Relaxed structures from a DFT study of an ordered alloy with C on 1 of 32 Si sites in Si (Fd-3m); neutral Si31C cell of symmetry I-43m, in tension along [111]

They can include metastable forms, forms that only their symmetry keeps from distorting, and reference structures, such as a clean host or a free molecule. Many lattices were held, and may come from another functional.

The crystal with its guest (Si31C), relaxed in r2SCAN with its tensile strain held at 1% and its other strains free:
{"group": "R3m", "cell": {"a": 15.162, "c": 9.393}, "sites": [["C", "3a", 0, 0, 0], ["Si", "3a", 0, 0, 0.2142], ["Si", "9b", 0.0022, 0.5011, 0.2533], ["Si", "9b", 0.0716, 0.1432, 0.9283], ["Si", "9b", 0.0812, 0.1623, 0.6745], ["Si", "9b", 0.1631, 0.0815, 0.3256], ["Si", "9b", 0.1647, 0.0823, 0.5789], ["Si", "9b", 0.1667, 0.3334, 0.3337], ["Si", "18c", 0.0833, 0.4137, 0.9162], ["Si", "18c", 0.0892, 0.4221, 0.6676]]}

The crystal with its guest (Si31C), relaxed in r2SCAN with its tensile strain held at 2.5% and its other strains free:
{"group": "R3m", "cell": {"a": 15.128, "c": 9.532}, "sites": [["C", "3a", 0, 0, 0.0001], ["Si", "3a", 0, 0, 0.2135], ["Si", "9b", 0.0023, 0.5012, 0.2526], ["Si", "9b", 0.0717, 0.1435, 0.9281], ["Si", "9b", 0.0811, 0.1623, 0.675], ["Si", "9b", 0.1629, 0.0815, 0.3261], ["Si", "9b", 0.1645, 0.0823, 0.5783], ["Si", "9b", 0.1667, 0.3335, 0.3341], ["Si", "18c", 0.0834, 0.4137, 0.9155], ["Si", "18c", 0.0891, 0.4218, 0.6685]]}

The crystal with its guest (Si31C), relaxed in r2SCAN with its tensile strain held at 5% and its other strains free:
{"group": "R3m", "cell": {"a": 15.078, "c": 9.765}, "sites": [["C", "3a", 0, 0, 0.0004], ["Si", "3a", 0, 0, 0.2129], ["Si", "9b", 0.0024, 0.5012, 0.2515], ["Si", "9b", 0.0719, 0.1437, 0.928], ["Si", "9b", 0.0811, 0.1622, 0.6755], ["Si", "9b", 0.1628, 0.0814, 0.3265], ["Si", "9b", 0.1644, 0.0822, 0.5777], ["Si", "9b", 0.1668, 0.3336, 0.3344], ["Si", "18c", 0.0834, 0.4137, 0.9146], ["Si", "18c", 0.0889, 0.4215, 0.6697]]}

The crystal with its guest (Si31C), relaxed in r2SCAN with its tensile strain held at 7.5% and its other strains free:
{"group": "R3m", "cell": {"a": 15.037, "c": 9.997}, "sites": [["C", "3a", 0, 0, 0.9996], ["Si", "3a", 0, 0, 0.2128], ["Si", "9b", 0.0026, 0.5013, 0.2508], ["Si", "9b", 0.072, 0.144, 0.9283], ["Si", "9b", 0.0811, 0.1622, 0.6757], ["Si", "9b", 0.1628, 0.0814, 0.3267], ["Si", "9b", 0.1643, 0.0822, 0.5774], ["Si", "9b", 0.1668, 0.3337, 0.3347], ["Si", "18c", 0.0834, 0.4137, 0.9138], ["Si", "18c", 0.0888, 0.4212, 0.6706]]}

The crystal with its guest (Si31C), relaxed in r2SCAN with its tensile strain held at 10% and its other strains free:
{"group": "R3m", "cell": {"a": 15.005, "c": 10.23}, "sites": [["C", "3a", 0, 0, 0.9984], ["Si", "3a", 0, 0, 0.2135], ["Si", "9b", 0.0026, 0.5013, 0.2506], ["Si", "9b", 0.0721, 0.1442, 0.9287], ["Si", "9b", 0.0812, 0.1623, 0.6755], ["Si", "9b", 0.1628, 0.0814, 0.3266], ["Si", "9b", 0.1643, 0.0821, 0.5774], ["Si", "9b", 0.1669, 0.3338, 0.3348], ["Si", "18c", 0.0833, 0.4137, 0.9133], ["Si", "18c", 0.0887, 0.4209, 0.6713]]}

The crystal with its guest (Si31C), relaxed in r2SCAN with its tensile strain held at 12.5% and its other strains free:
{"group": "R3m", "cell": {"a": 14.981, "c": 10.462}, "sites": [["C", "3a", 0, 0, 0.9962], ["Si", "3a", 0, 0, 0.2157], ["Si", "9b", 0.0026, 0.5013, 0.2505], ["Si", "9b", 0.0722, 0.1444, 0.9297], ["Si", "9b", 0.0813, 0.1625, 0.6747], ["Si", "9b", 0.1631, 0.0816, 0.3262], ["Si", "9b", 0.1644, 0.0822, 0.5778], ["Si", "9b", 0.1669, 0.3338, 0.3343], ["Si", "18c", 0.0832, 0.4136, 0.913], ["Si", "18c", 0.0886, 0.4206, 0.6718]]}

The crystal with its guest (Si31C), relaxed in r2SCAN with its tensile strain held at 15% and its other strains free:
{"group": "R3m", "cell": {"a": 14.969, "c": 10.695}, "sites": [["C", "3a", 0, 0, 0.9388], ["Si", "3a", 0, 0, 0.2994], ["Si", "9b", 0.0015, 0.5007, 0.0036], ["Si", "9b", 0.0019, 0.5009, 0.2453], ["Si", "9b", 0.0716, 0.1432, 0.9135], ["Si", "9b", 0.0834, 0.1667, 0.6702], ["Si", "9b", 0.1674, 0.0837, 0.5853], ["Si", "9b", 0.173, 0.0865, 0.3442], ["Si", "18c", 0.0835, 0.414, 0.9129], ["Si", "18c", 0.0908, 0.4229, 0.6662]]}

The crystal with its guest (Si31C), relaxed in r2SCAN with its tensile strain held at 13.75% and its other strains free:
{"group": "R3m", "cell": {"a": 14.975, "c": 10.579}, "sites": [["C", "3a", 0, 0, 0.9943], ["Si", "3a", 0, 0, 0.2186], ["Si", "9b", 0.0027, 0.5013, 0.2505], ["Si", "9b", 0.0722, 0.1443, 0.9306], ["Si", "9b", 0.0813, 0.1627, 0.6742], ["Si", "9b", 0.1636, 0.0818, 0.3261], ["Si", "9b", 0.1645, 0.0822, 0.5783], ["Si", "9b", 0.1669, 0.3338, 0.3338], ["Si", "18c", 0.0831, 0.4134, 0.9128], ["Si", "18c", 0.0886, 0.4204, 0.6716]]}

The crystal with its guest (Si31C), relaxed in r2SCAN with its tensile strain held at 14.37% and its other strains free, with forces of up to 0.11 eV/Å left:
{"group": "R3m", "cell": {"a": 14.971, "c": 10.636}, "sites": [["C", "3a", 0, 0, 0.9921], ["Si", "3a", 0, 0, 0.2219], ["Si", "9b", 0.0028, 0.5014, 0.2504], ["Si", "9b", 0.0721, 0.1443, 0.9308], ["Si", "9b", 0.0814, 0.1628, 0.674], ["Si", "9b", 0.164, 0.082, 0.3266], ["Si", "9b", 0.1645, 0.0823, 0.5785], ["Si", "9b", 0.1669, 0.3338, 0.3335], ["Si", "18c", 0.083, 0.4134, 0.9127], ["Si", "18c", 0.0886, 0.4204, 0.6715]]}

The crystal with its guest (Si31C), relaxed in r2SCAN with its tensile strain held at 14.68% and its other strains free, with forces of up to 0.11 eV/Å left:
{"group": "R3m", "cell": {"a": 14.959, "c": 10.665}, "sites": [["C", "3a", 0, 0, 0.9433], ["Si", "3a", 0, 0, 0.2824], ["Si", "9b", 0.0014, 0.5007, 0.0037], ["Si", "9b", 0.0019, 0.501, 0.246], ["Si", "9b", 0.0719, 0.1437, 0.915], ["Si", "9b", 0.083, 0.166, 0.6707], ["Si", "9b", 0.1675, 0.0837, 0.5835], ["Si", "9b", 0.171, 0.0855, 0.3438], ["Si", "18c", 0.0839, 0.414, 0.9134], ["Si", "18c", 0.0905, 0.4225, 0.6676]]}

The crystal with its guest (Si31C), relaxed in r2SCAN with its tensile strain held at 14.37% and its other strains free:
{"group": "R3m", "cell": {"a": 14.97, "c": 10.636}, "sites": [["C", "3a", 0, 0, 0.9435], ["Si", "3a", 0, 0, 0.2893], ["Si", "9b", 0.0016, 0.5008, 0.0036], ["Si", "9b", 0.002, 0.501, 0.2458], ["Si", "9b", 0.0718, 0.1435, 0.9146], ["Si", "9b", 0.0831, 0.1663, 0.671], ["Si", "9b", 0.1674, 0.0837, 0.5846], ["Si", "9b", 0.1721, 0.086, 0.3435], ["Si", "18c", 0.0836, 0.414, 0.9128], ["Si", "18c", 0.0906, 0.4227, 0.6669]]}

The crystal with its guest (Si31C), relaxed in r2SCAN with its tensile strain held at 14.06% and its other strains free, with forces of up to 0.13 eV/Å left:
{"group": "R3m", "cell": {"a": 14.971, "c": 10.607}, "sites": [["C", "3a", 0, 0, 0.9927], ["Si", "3a", 0, 0, 0.2194], ["Si", "9b", 0.0025, 0.5013, 0.2505], ["Si", "9b", 0.0722, 0.1443, 0.9301], ["Si", "9b", 0.0814, 0.1628, 0.6736], ["Si", "9b", 0.1636, 0.0818, 0.3265], ["Si", "9b", 0.1646, 0.0823, 0.5785], ["Si", "9b", 0.1668, 0.3337, 0.3338], ["Si", "18c", 0.0832, 0.4134, 0.9129], ["Si", "18c", 0.0886, 0.4205, 0.6719]]}

The crystal with its guest (Si31C), relaxed in r2SCAN with its tensile strain held at 14.06% and its other strains free:
{"group": "R3m", "cell": {"a": 14.97, "c": 10.607}, "sites": [["C", "3a", 0, 0, 0.9453], ["Si", "3a", 0, 0, 0.2867], ["Si", "9b", 0.0014, 0.5007, 0.0035], ["Si", "9b", 0.0021, 0.5011, 0.2459], ["Si", "9b", 0.0718, 0.1436, 0.9155], ["Si", "9b", 0.083, 0.166, 0.6715], ["Si", "9b", 0.1672, 0.0836, 0.5841], ["Si", "9b", 0.1719, 0.0859, 0.3429], ["Si", "18c", 0.0836, 0.4139, 0.9126], ["Si", "18c", 0.0905, 0.4225, 0.6671]]}

The crystal with its guest (Si31C), relaxed in r2SCAN with its tensile strain held at 13.75% and its other strains free:
{"group": "R3m", "cell": {"a": 14.974, "c": 10.579}, "sites": [["C", "3a", 0, 0, 0.9473], ["Si", "3a", 0, 0, 0.2836], ["Si", "9b", 0.0014, 0.5007, 0.0034], ["Si", "9b", 0.0022, 0.5011, 0.2462], ["Si", "9b", 0.0719, 0.1437, 0.9159], ["Si", "9b", 0.0829, 0.1658, 0.6715], ["Si", "9b", 0.1672, 0.0836, 0.5837], ["Si", "9b", 0.1715, 0.0857, 0.3424], ["Si", "18c", 0.0835, 0.4139, 0.9126], ["Si", "18c", 0.0904, 0.4224, 0.6673]]}

The crystal with its guest (Si31C), relaxed in r2SCAN with its tensile strain held at 13.13% and its other strains free:
{"group": "R3m", "cell": {"a": 14.979, "c": 10.521}, "sites": [["C", "3a", 0, 0, 0.9952], ["Si", "3a", 0, 0, 0.2176], ["Si", "9b", 0.0027, 0.5014, 0.2505], ["Si", "9b", 0.0722, 0.1443, 0.9303], ["Si", "9b", 0.0813, 0.1626, 0.6745], ["Si", "9b", 0.1634, 0.0817, 0.3262], ["Si", "9b", 0.1644, 0.0822, 0.5781], ["Si", "9b", 0.1669, 0.3338, 0.3339], ["Si", "18c", 0.0831, 0.4135, 0.9128], ["Si", "18c", 0.0886, 0.4205, 0.6716]]}

The crystal with its guest (Si31C), relaxed in r2SCAN with its tensile strain held at 13.44% and its other strains free, with forces of up to 0.11 eV/Å left:
{"group": "R3m", "cell": {"a": 14.969, "c": 10.55}, "sites": [["C", "3a", 0, 0, 0.994], ["Si", "3a", 0, 0, 0.2183], ["Si", "9b", 0.0025, 0.5012, 0.2503], ["Si", "9b", 0.0721, 0.1443, 0.9295], ["Si", "9b", 0.0814, 0.1628, 0.674], ["Si", "9b", 0.1635, 0.0817, 0.3267], ["Si", "9b", 0.1645, 0.0823, 0.5781], ["Si", "9b", 0.1669, 0.3337, 0.3341], ["Si", "18c", 0.0832, 0.4134, 0.9129], ["Si", "18c", 0.0886, 0.4206, 0.6721]]}

The crystal with its guest (Si31C), relaxed in r2SCAN with its tensile strain held at 13.44% and its other strains free:
{"group": "R3m", "cell": {"a": 14.975, "c": 10.55}, "sites": [["C", "3a", 0, 0, 0.9496], ["Si", "3a", 0, 0, 0.278], ["Si", "9b", 0.0013, 0.5006, 0.0034], ["Si", "9b", 0.0021, 0.501, 0.2465], ["Si", "9b", 0.0719, 0.1438, 0.9164], ["Si", "9b", 0.0828, 0.1657, 0.6716], ["Si", "9b", 0.1671, 0.0835, 0.5833], ["Si", "9b", 0.1708, 0.0854, 0.3416], ["Si", "18c", 0.0836, 0.4138, 0.9129], ["Si", "18c", 0.0903, 0.4224, 0.6678]]}

The crystal with its guest (Si31C), relaxed in r2SCAN with its tensile strain held at 13.13% and its other strains free:
{"group": "R3m", "cell": {"a": 14.978, "c": 10.521}, "sites": [["C", "3a", 0, 0, 0.9521], ["Si", "3a", 0, 0, 0.2732], ["Si", "9b", 0.0012, 0.5006, 0.0033], ["Si", "9b", 0.0021, 0.501, 0.2468], ["Si", "9b", 0.0719, 0.1439, 0.9172], ["Si", "9b", 0.0827, 0.1655, 0.672], ["Si", "9b", 0.1669, 0.0835, 0.5829], ["Si", "9b", 0.1703, 0.0851, 0.3409], ["Si", "18c", 0.0836, 0.4138, 0.9128], ["Si", "18c", 0.0902, 0.4223, 0.6682]]}

The crystal with its guest (Si31C), relaxed in r2SCAN with its tensile strain held at 12.81% and its other strains free:
{"group": "R3m", "cell": {"a": 14.98, "c": 10.491}, "sites": [["C", "3a", 0, 0, 0.9917], ["Si", "3a", 0, 0, 0.2211], ["Si", "9b", 0.0026, 0.5013, 0.2502], ["Si", "9b", 0.0722, 0.1443, 0.9286], ["Si", "9b", 0.0814, 0.1628, 0.6746], ["Si", "9b", 0.1639, 0.0819, 0.3277], ["Si", "9b", 0.1646, 0.0823, 0.5784], ["Si", "9b", 0.1668, 0.3337, 0.3344], ["Si", "18c", 0.0832, 0.4136, 0.9129], ["Si", "18c", 0.0887, 0.4207, 0.6714]]}

The crystal with its guest (Si31C), relaxed in PBEsol with its tensile strain held at 1% and its other strains free:
{"group": "R3m", "cell": {"a": 15.144, "c": 9.383}, "sites": [["C", "3a", 0, 0, 0.0001], ["Si", "3a", 0, 0, 0.2128], ["Si", "9b", 0.0024, 0.5012, 0.2535], ["Si", "9b", 0.0712, 0.1424, 0.9287], ["Si", "9b", 0.0811, 0.1622, 0.6752], ["Si", "9b", 0.1626, 0.0813, 0.3253], ["Si", "9b", 0.1646, 0.0823, 0.5785], ["Si", "9b", 0.1667, 0.3334, 0.3337], ["Si", "18c", 0.0833, 0.4135, 0.9162], ["Si", "18c", 0.0895, 0.4225, 0.6675]]}

The crystal with its guest (Si31C), relaxed in PBEsol with its tensile strain held at 2.5% and its other strains free:
{"group": "R3m", "cell": {"a": 15.105, "c": 9.523}, "sites": [["C", "3a", 0, 0, 0.0002], ["Si", "3a", 0, 0, 0.2118], ["Si", "9b", 0.0025, 0.5013, 0.2525], ["Si", "9b", 0.0713, 0.1427, 0.9284], ["Si", "9b", 0.0811, 0.1621, 0.6758], ["Si", "9b", 0.1624, 0.0812, 0.3258], ["Si", "9b", 0.1644, 0.0822, 0.5779], ["Si", "9b", 0.1668, 0.3335, 0.3341], ["Si", "18c", 0.0833, 0.4136, 0.9155], ["Si", "18c", 0.0894, 0.4222, 0.6685]]}

The crystal with its guest (Si31C), relaxed in PBEsol with its tensile strain held at 5% and its other strains free:
{"group": "R3m", "cell": {"a": 15.047, "c": 9.755}, "sites": [["C", "3a", 0, 0, 0.0006], ["Si", "3a", 0, 0, 0.2104], ["Si", "9b", 0.0028, 0.5014, 0.2512], ["Si", "9b", 0.0715, 0.143, 0.9284], ["Si", "9b", 0.081, 0.162, 0.6767], ["Si", "9b", 0.162, 0.081, 0.3264], ["Si", "9b", 0.1641, 0.0821, 0.5772], ["Si", "9b", 0.1669, 0.3337, 0.3345], ["Si", "18c", 0.0834, 0.4136, 0.9145], ["Si", "18c", 0.0892, 0.4218, 0.6698]]}

The crystal with its guest (Si31C), relaxed in PBEsol with its tensile strain held at 7.5% and its other strains free:
{"group": "R3m", "cell": {"a": 14.996, "c": 9.987}, "sites": [["C", "3a", 0, 0, 0.0004], ["Si", "3a", 0, 0, 0.2094], ["Si", "9b", 0.003, 0.5015, 0.2506], ["Si", "9b", 0.0717, 0.1434, 0.9284], ["Si", "9b", 0.081, 0.1619, 0.6769], ["Si", "9b", 0.1617, 0.0809, 0.3266], ["Si", "9b", 0.164, 0.082, 0.5766], ["Si", "9b", 0.1669, 0.3338, 0.3351], ["Si", "18c", 0.0835, 0.4136, 0.9137], ["Si", "18c", 0.089, 0.4214, 0.671]]}

The crystal with its guest (Si31C), relaxed in PBEsol with its tensile strain held at 10% and its other strains free:
{"group": "R3m", "cell": {"a": 14.947, "c": 10.219}, "sites": [["C", "3a", 0, 0, 0.9994], ["Si", "3a", 0, 0, 0.2092], ["Si", "9b", 0.0031, 0.5016, 0.2499], ["Si", "9b", 0.0718, 0.1435, 0.9287], ["Si", "9b", 0.081, 0.162, 0.677], ["Si", "9b", 0.1615, 0.0808, 0.3268], ["Si", "9b", 0.164, 0.082, 0.5764], ["Si", "9b", 0.1669, 0.3338, 0.3352], ["Si", "18c", 0.0834, 0.4135, 0.9129], ["Si", "18c", 0.0889, 0.4211, 0.6719]]}

The crystal with its guest (Si31C), relaxed in PBEsol with its tensile strain held at 12.5% and its other strains free:
{"group": "R3m", "cell": {"a": 14.902, "c": 10.452}, "sites": [["C", "3a", 0, 0, 0.9987], ["Si", "3a", 0, 0, 0.2096], ["Si", "9b", 0.0034, 0.5017, 0.2492], ["Si", "9b", 0.0718, 0.1436, 0.9296], ["Si", "9b", 0.081, 0.1621, 0.6772], ["Si", "9b", 0.1614, 0.0807, 0.3267], ["Si", "9b", 0.1639, 0.082, 0.5762], ["Si", "9b", 0.167, 0.3339, 0.3349], ["Si", "18c", 0.0833, 0.4134, 0.9124], ["Si", "18c", 0.0887, 0.4207, 0.6726]]}

The crystal with its guest (Si31C), relaxed in PBEsol with its tensile strain held at 15% and its other strains free:
{"group": "R3m", "cell": {"a": 14.869, "c": 10.684}, "sites": [["C", "3a", 0, 0, 0.9963], ["Si", "3a", 0, 0, 0.2114], ["Si", "9b", 0.0036, 0.5018, 0.2493], ["Si", "9b", 0.0718, 0.1436, 0.931], ["Si", "9b", 0.0811, 0.1623, 0.6764], ["Si", "9b", 0.1612, 0.0806, 0.3261], ["Si", "9b", 0.164, 0.082, 0.5767], ["Si", "9b", 0.167, 0.334, 0.3344], ["Si", "18c", 0.0833, 0.4134, 0.9121], ["Si", "18c", 0.0886, 0.4203, 0.673]]}

The crystal with its guest (Si31C), relaxed in PBEsol with its tensile strain held at 17.5% and its other strains free, with forces of up to 0.18 eV/Å left:
{"group": "R3m", "cell": {"a": 14.87, "c": 10.916}, "sites": [["C", "3a", 0, 0, 0.932], ["Si", "3a", 0, 0, 0.3219], ["Si", "9b", 0.0023, 0.5011, 0.0046], ["Si", "9b", 0.0025, 0.5013, 0.2433], ["Si", "9b", 0.0716, 0.1433, 0.9099], ["Si", "9b", 0.0836, 0.1672, 0.6715], ["Si", "9b", 0.1679, 0.0839, 0.5857], ["Si", "9b", 0.1757, 0.0878, 0.3482], ["Si", "18c", 0.0838, 0.4143, 0.9117], ["Si", "18c", 0.0908, 0.4235, 0.6644]]}

The crystal with its guest (Si31C), relaxed in PBEsol with its tensile strain held at 16.25% and its other strains free, with forces of up to 0.14 eV/Å left:
{"group": "R3m", "cell": {"a": 14.855, "c": 10.8}, "sites": [["C", "3a", 0, 0, 0.9935], ["Si", "3a", 0, 0, 0.2138], ["Si", "9b", 0.0035, 0.5018, 0.2493], ["Si", "9b", 0.0717, 0.1435, 0.9316], ["Si", "9b", 0.0813, 0.1626, 0.6756], ["Si", "9b", 0.161, 0.0805, 0.3262], ["Si", "9b", 0.1643, 0.0822, 0.5774], ["Si", "9b", 0.1669, 0.3338, 0.3339], ["Si", "18c", 0.0833, 0.4133, 0.912], ["Si", "18c", 0.0886, 0.4202, 0.6731]]}

The crystal with its guest (Si31C), relaxed in PBEsol with its tensile strain held at 16.88% and its other strains free, with forces of up to 0.12 eV/Å left:
{"group": "R3m", "cell": {"a": 14.856, "c": 10.859}, "sites": [["C", "3a", 0, 0, 0.9353], ["Si", "3a", 0, 0, 0.2864], ["Si", "9b", 0.0022, 0.5011, 0.0048], ["Si", "9b", 0.0023, 0.5012, 0.2438], ["Si", "9b", 0.0719, 0.1438, 0.9119], ["Si", "9b", 0.0833, 0.1666, 0.6722], ["Si", "9b", 0.1679, 0.084, 0.5835], ["Si", "9b", 0.1715, 0.0858, 0.3484], ["Si", "18c", 0.0846, 0.4139, 0.9133], ["Si", "18c", 0.0909, 0.423, 0.6675]]}

The crystal with its guest (Si31C), relaxed in PBEsol with its tensile strain held at 16.25% and its other strains free:
{"group": "R3m", "cell": {"a": 14.877, "c": 10.8}, "sites": [["C", "3a", 0, 0, 0.9369], ["Si", "3a", 0, 0, 0.299], ["Si", "9b", 0.0022, 0.5011, 0.0045], ["Si", "9b", 0.0023, 0.5012, 0.2438], ["Si", "9b", 0.0718, 0.1435, 0.9119], ["Si", "9b", 0.0834, 0.1668, 0.6721], ["Si", "9b", 0.1678, 0.0839, 0.5842], ["Si", "9b", 0.1737, 0.0868, 0.3473], ["Si", "18c", 0.0839, 0.4139, 0.912], ["Si", "18c", 0.0907, 0.423, 0.6667]]}

The crystal with its guest (Si31C), relaxed in PBEsol with its tensile strain held at 15.62% and its other strains free, with forces of up to 0.10 eV/Å left:
{"group": "R3m", "cell": {"a": 14.863, "c": 10.742}, "sites": [["C", "3a", 0, 0, 0.9946], ["Si", "3a", 0, 0, 0.2129], ["Si", "9b", 0.0035, 0.5017, 0.2493], ["Si", "9b", 0.0718, 0.1435, 0.9313], ["Si", "9b", 0.0812, 0.1625, 0.6759], ["Si", "9b", 0.1611, 0.0805, 0.3262], ["Si", "9b", 0.1642, 0.0821, 0.5771], ["Si", "9b", 0.1669, 0.3339, 0.3341], ["Si", "18c", 0.0833, 0.4133, 0.9121], ["Si", "18c", 0.0886, 0.4203, 0.673]]}

The crystal with its guest (Si31C), relaxed in PBEsol with its tensile strain held at 15.93% and its other strains free, with forces of up to 0.13 eV/Å left:
{"group": "R3m", "cell": {"a": 14.855, "c": 10.77}, "sites": [["C", "3a", 0, 0, 0.9937], ["Si", "3a", 0, 0, 0.2142], ["Si", "9b", 0.0035, 0.5018, 0.2491], ["Si", "9b", 0.0718, 0.1436, 0.9312], ["Si", "9b", 0.0812, 0.1625, 0.6762], ["Si", "9b", 0.1613, 0.0807, 0.3265], ["Si", "9b", 0.164, 0.082, 0.5769], ["Si", "9b", 0.167, 0.334, 0.3342], ["Si", "18c", 0.0833, 0.4133, 0.9119], ["Si", "18c", 0.0886, 0.4202, 0.6731]]}

The crystal with its guest (Si31C), relaxed in PBEsol with its tensile strain held at 15.62% and its other strains free:
{"group": "R3m", "cell": {"a": 14.878, "c": 10.742}, "sites": [["C", "3a", 0, 0, 0.94], ["Si", "3a", 0, 0, 0.2885], ["Si", "9b", 0.0021, 0.5011, 0.0046], ["Si", "9b", 0.0025, 0.5012, 0.2444], ["Si", "9b", 0.0718, 0.1437, 0.9129], ["Si", "9b", 0.0832, 0.1664, 0.6728], ["Si", "9b", 0.1677, 0.0839, 0.5835], ["Si", "9b", 0.1723, 0.0861, 0.3463], ["Si", "18c", 0.084, 0.4139, 0.9121], ["Si", "18c", 0.0906, 0.4229, 0.6675]]}

The crystal with its guest (Si31C), relaxed in PBEsol with its tensile strain held at 15.31% and its other strains free:
{"group": "R3m", "cell": {"a": 14.867, "c": 10.713}, "sites": [["C", "3a", 0, 0, 0.9951], ["Si", "3a", 0, 0, 0.2125], ["Si", "9b", 0.0035, 0.5017, 0.2493], ["Si", "9b", 0.0718, 0.1435, 0.9311], ["Si", "9b", 0.0812, 0.1624, 0.6761], ["Si", "9b", 0.1611, 0.0806, 0.3263], ["Si", "9b", 0.1642, 0.0821, 0.577], ["Si", "9b", 0.1669, 0.3339, 0.3342], ["Si", "18c", 0.0833, 0.4133, 0.9121], ["Si", "18c", 0.0886, 0.4203, 0.673]]}

The crystal with its guest (Si31C), relaxed in PBEsol with its tensile strain held at 15.31% and its other strains free:
{"group": "R3m", "cell": {"a": 14.88, "c": 10.713}, "sites": [["C", "3a", 0, 0, 0.9415], ["Si", "3a", 0, 0, 0.2831], ["Si", "9b", 0.002, 0.501, 0.0045], ["Si", "9b", 0.0025, 0.5012, 0.2446], ["Si", "9b", 0.0719, 0.1437, 0.9135], ["Si", "9b", 0.0831, 0.1662, 0.6732], ["Si", "9b", 0.1676, 0.0838, 0.5833], ["Si", "9b", 0.1714, 0.0857, 0.3457], ["Si", "18c", 0.0841, 0.4138, 0.9122], ["Si", "18c", 0.0905, 0.4228, 0.668]]}

The crystal with its guest (Si31C), relaxed in PBEsol with its tensile strain held at 15% and its other strains free:
{"group": "R3m", "cell": {"a": 14.88, "c": 10.684}, "sites": [["C", "3a", 0, 0, 0.9428], ["Si", "3a", 0, 0, 0.2778], ["Si", "9b", 0.0019, 0.5009, 0.0045], ["Si", "9b", 0.0024, 0.5012, 0.2448], ["Si", "9b", 0.0719, 0.1439, 0.9141], ["Si", "9b", 0.0831, 0.1661, 0.6733], ["Si", "9b", 0.1675, 0.0837, 0.5829], ["Si", "9b", 0.1705, 0.0853, 0.3453], ["Si", "18c", 0.0842, 0.4139, 0.9124], ["Si", "18c", 0.0905, 0.4227, 0.6683]]}

The crystal with its guest (Si31C), relaxed in PBEsol with its tensile strain held at 13.75% and its other strains free:
{"group": "R3m", "cell": {"a": 14.888, "c": 10.568}, "sites": [["C", "3a", 0, 0, 0.9976], ["Si", "3a", 0, 0, 0.2106], ["Si", "9b", 0.0035, 0.5017, 0.2492], ["Si", "9b", 0.0718, 0.1436, 0.9305], ["Si", "9b", 0.0811, 0.1622, 0.6769], ["Si", "9b", 0.1614, 0.0807, 0.3263], ["Si", "9b", 0.1639, 0.0819, 0.5764], ["Si", "9b", 0.167, 0.334, 0.3346], ["Si", "18c", 0.0833, 0.4134, 0.9122], ["Si", "18c", 0.0886, 0.4205, 0.6728]]}

The crystal with its guest (Si31C), relaxed in PBEsol with its tensile strain held at 14.68% and its other strains free:
{"group": "R3m", "cell": {"a": 14.875, "c": 10.654}, "sites": [["C", "3a", 0, 0, 0.996], ["Si", "3a", 0, 0, 0.2119], ["Si", "9b", 0.0036, 0.5018, 0.2492], ["Si", "9b", 0.0718, 0.1437, 0.9309], ["Si", "9b", 0.0811, 0.1623, 0.6768], ["Si", "9b", 0.1614, 0.0807, 0.3263], ["Si", "9b", 0.164, 0.082, 0.5765], ["Si", "9b", 0.167, 0.334, 0.3345], ["Si", "18c", 0.0833, 0.4134, 0.912], ["Si", "18c", 0.0886, 0.4203, 0.6729]]}

The crystal with its guest (Si31C), relaxed in PBEsol with its tensile strain held at 14.68% and its other strains free:
{"group": "R3m", "cell": {"a": 14.883, "c": 10.654}, "sites": [["C", "3a", 0, 0, 0.9439], ["Si", "3a", 0, 0, 0.2757], ["Si", "9b", 0.0018, 0.5009, 0.0045], ["Si", "9b", 0.0023, 0.5012, 0.245], ["Si", "9b", 0.0719, 0.1439, 0.9145], ["Si", "9b", 0.083, 0.1661, 0.6734], ["Si", "9b", 0.1674, 0.0837, 0.5827], ["Si", "9b", 0.1703, 0.0851, 0.3448], ["Si", "18c", 0.0842, 0.4138, 0.9124], ["Si", "18c", 0.0904, 0.4226, 0.6686]]}

The crystal with its guest (Si31C), relaxed in PBEsol with its tensile strain held at 14.37% and its other strains free:
{"group": "R3m", "cell": {"a": 14.879, "c": 10.625}, "sites": [["C", "3a", 0, 0, 0.9929], ["Si", "3a", 0, 0, 0.2152], ["Si", "9b", 0.0036, 0.5018, 0.249], ["Si", "9b", 0.0718, 0.1437, 0.9293], ["Si", "9b", 0.0812, 0.1624, 0.6768], ["Si", "9b", 0.1618, 0.0809, 0.3277], ["Si", "9b", 0.1642, 0.0821, 0.5772], ["Si", "9b", 0.1669, 0.3337, 0.3347], ["Si", "18c", 0.0833, 0.4134, 0.9121], ["Si", "18c", 0.0888, 0.4206, 0.6726]]}

The crystal with its guest (Si31C), relaxed in RPBE with its tensile strain held at 1% and its other strains free:
{"group": "R3m", "cell": {"a": 15.322, "c": 9.491}, "sites": [["C", "3a", 0, 0, 0], ["Si", "3a", 0, 0, 0.2144], ["Si", "9b", 0.0022, 0.5011, 0.2533], ["Si", "9b", 0.0717, 0.1433, 0.9282], ["Si", "9b", 0.0811, 0.1623, 0.6743], ["Si", "9b", 0.1632, 0.0816, 0.3256], ["Si", "9b", 0.1647, 0.0823, 0.5789], ["Si", "9b", 0.1667, 0.3334, 0.3337], ["Si", "18c", 0.0833, 0.4137, 0.9162], ["Si", "18c", 0.0892, 0.422, 0.6677]]}

The crystal with its guest (Si31C), relaxed in RPBE with its tensile strain held at 2.5% and its other strains free:
{"group": "R3m", "cell": {"a": 15.288, "c": 9.632}, "sites": [["C", "3a", 0, 0, 0.0001], ["Si", "3a", 0, 0, 0.2138], ["Si", "9b", 0.0023, 0.5011, 0.2526], ["Si", "9b", 0.0718, 0.1435, 0.928], ["Si", "9b", 0.0811, 0.1622, 0.6748], ["Si", "9b", 0.1631, 0.0815, 0.326], ["Si", "9b", 0.1646, 0.0823, 0.5784], ["Si", "9b", 0.1667, 0.3335, 0.3341], ["Si", "18c", 0.0833, 0.4138, 0.9155], ["Si", "18c", 0.0891, 0.4218, 0.6685]]}

The crystal with its guest (Si31C), relaxed in RPBE with its tensile strain held at 5% and its other strains free:
{"group": "R3m", "cell": {"a": 15.241, "c": 9.867}, "sites": [["C", "3a", 0, 0, 0.0003], ["Si", "3a", 0, 0, 0.2131], ["Si", "9b", 0.0025, 0.5012, 0.2516], ["Si", "9b", 0.0719, 0.1438, 0.928], ["Si", "9b", 0.0811, 0.1621, 0.6753], ["Si", "9b", 0.1629, 0.0815, 0.3265], ["Si", "9b", 0.1644, 0.0822, 0.5778], ["Si", "9b", 0.1668, 0.3336, 0.3345], ["Si", "18c", 0.0834, 0.4138, 0.9146], ["Si", "18c", 0.0889, 0.4214, 0.6697]]}
